Relaxed structures from a DFT study of interstitial H near the interface of Hf0.5Zr0.5O2/SiO2 on Si(001)

They can include metastable forms and reference structures, such as a clean host or a free molecule. Learned potentials proposed many of the starting structures, and made any amorphous part.

A periodic cell (H9Hf34O260Si244Zr32, charge -1), relaxed in HSE06:
579
Lattice="10.8885 10.8885 0 -10.8885 10.8885 0 1.0861 -0.355 38.0228" pbc="T T T"
O -8.031 13.609 0.146
O 2.856 13.615 0.147
O -2.564 8.111 0.205
O -2.559 18.998 0.205
Si -1.423 9.266 0.275
Si -6.857 14.735 0.299
Si 4.032 14.739 0.296
Si -1.419 20.154 0.273
Si 1.599 1.723 0.425
Si 2.012 7.055 0.388
Si -6.775 9.386 0.436
Si 4.11 9.39 0.44
Si 1.6 12.615 0.427
Si 2.016 17.942 0.383
Si -3.681 6.972 0.506
Si -3.677 17.861 0.509
Si -1.708 3.572 0.625
Si -3.381 12.686 0.592
Si 7.509 12.685 0.588
Si -1.709 14.461 0.629
Si 0.248 8.15 1.557
Si -8.055 10.937 1.626
Si 2.831 10.943 1.633
Si 0.254 19.036 1.551
Si 3.027 5.459 1.727
Si -2.405 10.904 1.727
Si 8.483 10.903 1.723
Si -5.216 13.669 1.673
Si 5.674 13.673 1.665
Si 3.027 16.347 1.728
Si -2.577 5.385 1.807
Si -5.247 8.192 1.759
Si 5.64 8.193 1.756
Si -2.573 16.274 1.814
Si 0.107 2.761 1.859
Si 0.105 13.649 1.863
Si -1.102 6.793 2.999
Si -9.356 9.534 3.007
Si 1.532 9.535 3.012
Si -6.618 12.261 2.983
Si 4.275 12.274 2.983
Si -1.092 17.686 3
Si 1.564 4.152 3.076
Si -6.543 6.799 3.135
Si 4.347 6.798 3.133
Si -3.851 9.571 3.061
Si 7.042 9.569 3.056
Si 1.561 15.045 3.08
Si -1.1 1.291 3.197
Si -3.961 4.108 3.166
Si -1.105 12.184 3.204
Si -3.97 15.006 3.171
Si -2.535 2.708 4.443
Si 0.212 5.489 4.438
Si -7.974 8.191 4.394
Si -2.476 8.165 4.381
Si 2.917 8.191 4.396
Si -5.255 10.919 4.393
Si 5.633 10.924 4.38
Si -7.949 13.625 4.382
Si -2.543 13.602 4.447
Si 2.93 13.627 4.388
Si 0.212 16.377 4.449
Si -2.477 19.045 4.374
Si -5.242 5.467 4.545
Si -10.628 10.836 4.504
Si 0.257 10.839 4.505
Si 5.639 5.474 4.556
Si -1.15 4.091 5.777
Si 4.246 4.088 5.811
Si -3.826 6.835 5.811
Si 7.053 6.845 5.813
Si 1.55 6.851 5.78
Si -6.6 9.546 5.768
Si -1.15 9.501 5.808
Si 4.285 9.57 5.759
Si -9.277 12.262 5.788
Si -3.912 12.259 5.795
Si 1.605 12.262 5.8
Si 6.986 12.251 5.784
Si -1.161 14.988 5.787
Si 4.255 14.969 5.811
Si 1.569 17.734 5.787
Si -1.15 20.384 5.795
Si 0.218 2.725 7.138
Si 2.861 5.451 7.113
Si -5.223 8.194 7.143
Si 5.688 8.251 7.113
Si -2.523 10.893 7.119
Si 8.373 10.889 7.119
Si 0.209 13.618 7.137
Si 5.641 13.615 7.146
Si 2.911 16.36 7.142
Si -2.489 5.45 7.17
Si 0.214 8.171 7.177
Si -7.934 10.91 7.167
Si 2.944 10.904 7.172
Si -5.255 13.632 7.15
Si -2.508 16.344 7.174
Si 0.206 19.049 7.171
H 5.499 5.626 7.333
Si 4.509 6.605 8.295
Si -1.166 1.363 8.476
Si -3.883 4.082 8.5
Si 1.549 4.114 8.5
Si -6.591 6.811 8.494
Si -1.134 6.808 8.541
Si -9.315 9.531 8.501
Si -3.856 9.55 8.508
Si 1.613 9.493 8.527
Si 7.034 9.568 8.508
Si -1.159 12.24 8.487
Si -6.569 12.27 8.528
Si 4.317 12.263 8.528
Si -3.899 14.983 8.509
Si 1.561 15.002 8.495
Si -1.145 17.694 8.54
Si 2.961 2.792 9.845
Si 3.056 8.078 9.761
Si 0.192 10.85 9.82
Si 11.061 10.87 9.835
Si -2.535 13.593 9.846
Si 2.955 13.669 9.84
Si -5.236 5.446 9.863
Si 5.678 5.415 9.936
Si 0.22 5.45 9.901
Si -7.934 8.183 9.862
Si -2.514 8.179 9.882
Si 8.361 8.176 9.882
Si -5.189 10.916 9.876
Si 5.691 10.91 9.884
Si 8.354 13.596 9.859
Si 0.21 16.331 9.891
Si 1.568 1.383 11.075
Si 1.568 12.257 11.075
Si -1.198 4.089 11.2
Si -3.896 6.818 11.22
Si 1.626 6.844 11.189
Si -6.528 9.535 11.201
Si 4.338 9.499 11.168
Si -1.199 14.965 11.198
Si 1.588 17.709 11.221
Si 4.317 4.097 11.31
Si 6.999 6.818 11.252
Si -1.167 9.537 11.266
Si 9.706 9.537 11.266
Si -3.848 12.248 11.29
Si 7.028 12.248 11.29
Si 4.319 14.993 11.271
Si 0.178 2.657 12.437
Si -7.916 10.976 12.406
Si 2.982 10.956 12.389
Si 0.182 13.539 12.432
Si -2.548 5.464 12.576
Si 2.959 5.525 12.612
Si -5.203 8.18 12.636
Si 0.24 8.164 12.566
Si 5.681 8.193 12.636
Si -2.531 16.352 12.586
Si 2.97 16.405 12.608
Si 0.223 19.064 12.582
Si -2.548 10.847 12.698
Si 8.334 10.852 12.702
Si -5.202 13.608 12.674
Si 5.68 13.62 12.661
Si 1.533 4.047 13.713
Si -9.216 9.607 13.747
Si 1.675 9.603 13.742
Si 1.538 14.928 13.708
Si -1.15 6.82 13.924
Si -6.602 12.197 13.939
Si -1.096 12.212 13.93
Si 4.28 12.198 13.92
Si 9.79 12.214 13.931
Si -1.143 17.705 13.942
Si -3.867 15.014 14.031
Si 7.014 15.014 14.027
Si -6.632 6.922 14.053
Si 4.259 6.926 14.053
Si -3.877 9.478 14.152
Si 7.007 9.484 14.156
Si 2.626 2.521 15.068
Si 0.041 5.18 15.066
Si 2.631 13.405 15.065
Si 0.059 16.065 15.072
Si 0.568 0.19 15.165
Si -2.163 2.972 15.19
Si -7.605 8.777 15.22
Si 3.288 8.782 15.219
Si -5.785 10.396 15.236
Si 5.103 10.409 15.233
Si 0.572 11.074 15.16
Si -2.154 13.861 15.192
Si -5.027 5.771 15.319
Si 5.862 5.774 15.317
Si -2.64 7.844 15.464
Si 8.247 7.85 15.469
O 1.567 1.4 15.61
O 1.571 12.285 15.606
O -1.052 4.089 15.678
O -1.036 14.972 15.679
O -3.819 6.765 15.779
O 7.071 6.768 15.78
H 0.822 5.806 16.155
H 0.848 16.678 16.163
O 3.053 3.327 16.416
O 3.053 14.212 16.414
O -2.71 13.099 16.531
O 8.171 13.098 16.529
O 0.331 10.26 16.569
H -5.506 10.815 16.64
H 5.375 10.844 16.634
O 0.329 21.149 16.572
O 5.135 5.407 16.733
O 2.509 8.669 16.696
O 5.132 16.295 16.733
O 2.505 19.553 16.696
O -1.971 8.105 16.956
O -1.972 18.997 16.962
Si 1.303 9.377 17.537
Si 1.301 20.265 17.539
O -4.408 14.447 17.937
O 6.48 14.449 17.938
Si 2.59 3.396 17.959
O -0.844 5.94 18.011
Si -3.019 13.625 18.024
Si 7.868 13.624 18.024
Si 2.589 14.281 17.957
O -0.84 16.83 18.008
O 1.073 4.004 18.09
Si 5.317 4.659 18.138
O 1.073 14.89 18.091
Si 5.315 15.547 18.139
Si -1.089 7.531 18.198
O 0.349 8.267 18.227
Si -1.089 18.419 18.201
O 0.348 19.157 18.232
O -1.66 3.501 18.508
O -1.661 14.393 18.511
O 3.828 4.219 18.638
Si -0.382 4.518 18.648
O -8.232 12.81 18.591
O 2.657 12.807 18.59
O 3.827 15.105 18.638
Si -0.381 15.408 18.648
O -8.909 10.275 18.706
O 1.976 10.273 18.708
O -3.406 12.414 18.997
O 7.481 12.414 18.997
O -4.961 5.586 19.321
O 5.931 5.585 19.32
Si -8.826 11.661 19.537
Si 2.062 11.66 19.537
O -1.856 7.774 19.64
O -1.856 18.659 19.642
O 0.556 1.261 19.918
O 0.556 12.151 19.918
O -4.238 10.113 20.007
O 6.651 10.112 20.007
O -0.167 4.754 20.226
O -0.166 15.646 20.226
Si -3.361 11.464 20.286
Si 7.527 11.464 20.286
O -1.773 11.153 20.494
O 9.115 11.154 20.493
Si -4.518 5.224 20.835
Si -4.517 16.112 20.835
O -7.96 11.505 20.887
O 2.928 11.504 20.888
Si -0.504 1.039 21.088
O -3.069 4.587 21.122
Si -0.504 11.928 21.089
O -3.068 15.475 21.124
Si -1.68 8.017 21.236
Si -1.68 18.905 21.238
Hf -4.89 8.826 21.328
Hf 5.999 8.825 21.328
O -4.533 6.697 21.532
O 6.356 6.696 21.533
O -5.606 15.078 21.483
O 5.283 15.078 21.483
O -0.508 8.971 21.621
O -0.508 19.86 21.621
O 3.261 5.79 21.723
O -3.823 12.131 21.674
O 7.065 12.131 21.674
O 3.261 16.678 21.722
Zr -1.163 4.492 21.838
Zr -1.162 15.38 21.837
O -0.855 2.428 21.92
O -6.735 8.265 21.944
O 4.154 8.265 21.945
O -0.855 13.317 21.92
O -3.026 8.593 22.046
O 7.862 8.592 22.047
O -1.554 6.615 22.097
O -1.553 17.504 22.101
O 2.855 3.18 22.212
Si 3.894 4.397 22.245
O 1.562 7.717 22.203
O 2.855 14.068 22.212
Si 3.894 15.285 22.245
O 1.561 18.606 22.203
O 0.149 0.302 22.379
Si 3.027 7.214 22.429
O 0.149 11.19 22.379
Si 3.027 18.103 22.428
O -5.454 10.278 22.623
O 5.435 10.278 22.623
Hf -7.755 11.96 22.796
Hf 3.133 11.959 22.796
O 0.395 4.811 23.189
Zr 0.698 9.253 23.163
O 0.396 15.699 23.19
Zr 0.698 20.141 23.163
O -8.295 9.998 23.316
O 2.594 9.998 23.316
Zr -3.301 6.659 23.364
Zr -3.301 17.547 23.365
Hf -4.305 11.769 23.567
Hf 6.583 11.769 23.567
O -6.005 12.833 23.608
O 4.883 12.833 23.608
O 1.591 1.848 23.764
O 1.591 12.736 23.764
O 3.846 4.62 23.901
O -4.42 5.042 23.874
O 3.846 15.509 23.901
O -4.42 15.93 23.875
Hf -0.451 1.576 23.982
O -2.032 4.9 23.977
Hf -0.451 12.464 23.983
O -2.477 12.892 24.043
O 8.411 12.893 24.043
O -2.032 15.788 23.978
O 3.348 7.229 24.099
O -5.007 7.632 24.105
O 5.882 7.632 24.105
O 3.348 18.118 24.098
Hf 1.848 3.853 24.224
Zr -6.444 9.224 24.173
Zr 4.445 9.224 24.173
Hf 1.848 14.741 24.224
O 0.583 7.855 24.722
O 0.583 18.743 24.722
Zr -0.461 6.048 24.783
O -2.165 7.467 24.834
O -0.256 10.662 24.797
O 10.632 10.662 24.796
Zr -0.461 16.936 24.783
O -2.165 18.355 24.835
O -4.647 10.186 24.944
O 6.241 10.186 24.944
Hf 5.041 5.947 25.045
Hf 5.042 16.836 25.044
O -7.176 11.233 25.132
O 3.712 11.233 25.132
Zr -3.379 14.53 25.074
Zr 7.51 14.531 25.073
O 0.115 3.088 25.31
O 0.115 13.976 25.311
O 1.387 5.503 25.5
O 1.387 16.392 25.5
O -4.317 12.601 25.567
O 6.572 12.601 25.566
Zr -6.352 13.104 25.769
Zr 4.537 13.104 25.769
O 2.706 3.032 25.95
O 2.707 13.92 25.95
O -5.302 14.932 25.986
O 5.586 14.933 25.985
Hf 2.152 7.338 26.071
O -7.185 8.79 26.083
O 3.704 8.79 26.084
Hf 2.151 18.227 26.07
O -4.184 6.29 26.382
O 6.704 6.29 26.383
O 3.761 6.062 26.571
O -2.262 9.771 26.587
O 8.627 9.771 26.587
O 3.761 16.951 26.571
O -1.098 6.017 26.661
O -1.098 16.906 26.661
Hf -2.582 7.596 26.842
Hf 8.306 7.596 26.843
Hf -0.351 10.46 26.844
Hf 10.537 10.461 26.844
Zr -4.057 10.656 26.814
Zr 6.832 10.655 26.814
O 1.467 0.797 26.926
O 1.273 9.14 26.938
O 1.467 11.685 26.927
O 1.273 20.028 26.937
O -2.9 3.767 26.972
Zr -7.862 10.488 26.976
Zr 3.027 10.488 26.976
O -2.901 14.655 26.973
O -0.946 1.486 27.124
O -0.946 12.374 27.125
Hf 0.931 2.735 27.215
Hf 0.931 13.623 27.215
O -6.176 11.801 27.401
O 4.712 11.801 27.401
O -4.362 8.823 27.627
O 6.527 8.822 27.627
Zr -4.388 4.941 27.953
Zr -4.388 15.83 27.954
O 1.9 6.893 28.112
O -0.924 7.934 28.106
O 1.901 17.782 28.111
O -0.924 18.822 28.107
O -3.614 12.05 28.234
O 7.275 12.05 28.234
O -0.497 3.939 28.265
O -0.497 14.827 28.265
O 2.248 3.78 28.392
O 2.247 14.668 28.392
Hf -2.011 13.413 28.461
Hf 8.878 13.413 28.46
O -5.974 14.57 28.518
O 4.914 14.57 28.517
Zr 3.357 5.489 28.564
O -2.862 6.189 28.606
Zr 3.357 16.377 28.563
O -2.862 17.077 28.607
Hf -0.93 5.88 28.823
Hf -0.93 16.768 28.823
O -5.681 6.42 28.915
O 5.207 6.42 28.916
O -0.272 10.345 28.934
O 10.617 10.345 28.933
O -8.116 9.72 28.957
O 2.772 9.72 28.958
Zr 0.821 8.528 29.057
Zr 0.821 19.417 29.056
Zr -5.281 12.792 29.268
Zr 5.608 12.791 29.267
O 0.915 1.881 29.438
O 0.915 12.769 29.438
Hf -5.11 8.349 29.463
Hf 5.779 8.348 29.463
O -3.59 14.368 29.481
O 7.298 14.368 29.48
O -5.479 10.48 29.703
O 5.41 10.48 29.703
O -7.149 12.405 29.962
O 3.739 12.405 29.962
O 0.183 6.946 30.194
O 0.183 17.834 30.193
Hf 2.357 2.974 30.282
O -1.634 12.771 30.342
O 9.254 12.772 30.341
Hf 2.357 13.862 30.282
O 2.903 5.103 30.448
O 2.903 15.992 30.446
O -3.506 8.226 30.46
O 7.382 8.224 30.46
Hf -7.271 10.377 30.595
Hf 3.618 10.377 30.595
Zr -0.003 11.387 30.661
Zr 10.885 11.387 30.66
O -1.336 4.67 30.825
O -1.336 15.558 30.826
O -6.461 8.494 30.976
O 4.428 8.494 30.977
O 0.892 9.37 30.97
O 0.892 20.259 30.969
O -5.042 13.408 31.329
O 5.846 13.408 31.328
Zr -2.967 14.149 31.49
Zr 7.922 14.15 31.489
O 1.971 0.863 31.677
O 1.06 3.697 31.733
O 1.971 11.751 31.678
O 1.06 14.585 31.732
Si -0.303 4.51 32.045
Si -3.166 8.428 32.023
Si 7.723 8.428 32.023
Si -0.303 15.398 32.046
O 3.506 3.387 32.146
O 3.506 14.275 32.144
O -3.803 4.957 32.171
Hf 0.281 7.874 32.231
O -3.803 15.845 32.174
Hf 0.281 18.762 32.231
O 2.41 7.223 32.339
O -1.706 7.869 32.276
O 2.409 18.111 32.338
O -1.706 18.758 32.275
O -3.408 9.975 32.397
O 7.48 9.975 32.395
O -1.002 11.021 32.373
O 9.887 11.021 32.372
Zr 2.52 5.193 32.557
Si -6.057 13.498 32.603
Si 4.832 13.498 32.602
Zr 2.52 16.082 32.555
O 0.35 5.825 32.7
O -3.075 12.613 32.713
O 7.813 12.614 32.712
O 0.351 16.713 32.699
O -7.666 9.853 32.77
O 3.223 9.853 32.771
O -4.365 7.618 32.852
O 6.525 7.618 32.853
O 4.754 5.977 33.047
Hf -6.818 7.969 33.04
Hf 4.07 7.969 33.041
Si -2.473 11.156 33.019
Si 8.415 11.156 33.017
O -6.621 12.015 32.971
O 4.267 12.016 32.971
O 4.753 16.865 33.044
Si -8.132 11.375 33.072
Si 2.757 11.375 33.072
O -1.102 3.607 33.164
Si -4.491 5.968 33.192
Si 6.399 5.969 33.195
O -1.101 14.495 33.165
O -5.458 14.212 33.939
O 5.431 14.213 33.937
O 0.301 8.728 34.018
O 0.303 19.615 34.018
O 1.933 0.793 34.389
O 1.934 11.68 34.39
O 2.453 5.245 34.507
O 2.452 16.131 34.505
O -3.683 5.858 34.6
O -2.629 10.975 34.637
O 8.258 10.975 34.635
O -3.683 16.748 34.603
Si -0.889 3.448 34.825
Si -0.888 14.336 34.825
O 3.427 7.654 34.897
O 3.428 18.54 34.897
O 0.634 2.89 35.167
O 0.634 13.777 35.168
O -1.615 7.47 35.335
O -2.082 13.403 35.337
O 8.806 13.403 35.337
O -1.614 18.358 35.335
O 3.491 2.541 35.415
O -1.247 4.918 35.379
O 3.491 13.43 35.415
O -1.245 15.806 35.379
Si 1.965 1.952 35.534
Si 2.461 6.497 35.535
Si -0.127 8.155 35.457
Si 1.965 12.841 35.535
Si -5.773 13.692 35.47
Si 5.114 13.694 35.468
Si 2.461 17.382 35.533
Si -0.126 19.042 35.456
Si -2.39 6.071 35.574
O -4.678 12.476 35.604
O 6.21 12.478 35.603
Si -2.389 16.959 35.576
Si -3.068 12.149 35.657
Si 7.819 12.149 35.655
O 0.952 7.009 35.813
O 0.953 17.896 35.813
O -0.078 9.231 36.699
O -5.45 14.692 36.714
O 5.437 14.696 36.711
O -0.075 20.12 36.697
O 1.883 1.257 36.991
O 2.885 5.927 36.991
O 1.884 12.147 36.993
O 2.886 16.81 36.989
O -3.015 6.011 37.066
O -3.01 16.897 37.07
H -5.038 9.604 37.249
H 5.836 9.609 37.248
O -2.728 11.7 37.156
O 8.158 11.699 37.154
H -0.153 3.636 37.312
H -0.152 14.518 37.315
O -6.764 7.896 37.974
O 4.111 7.906 37.985
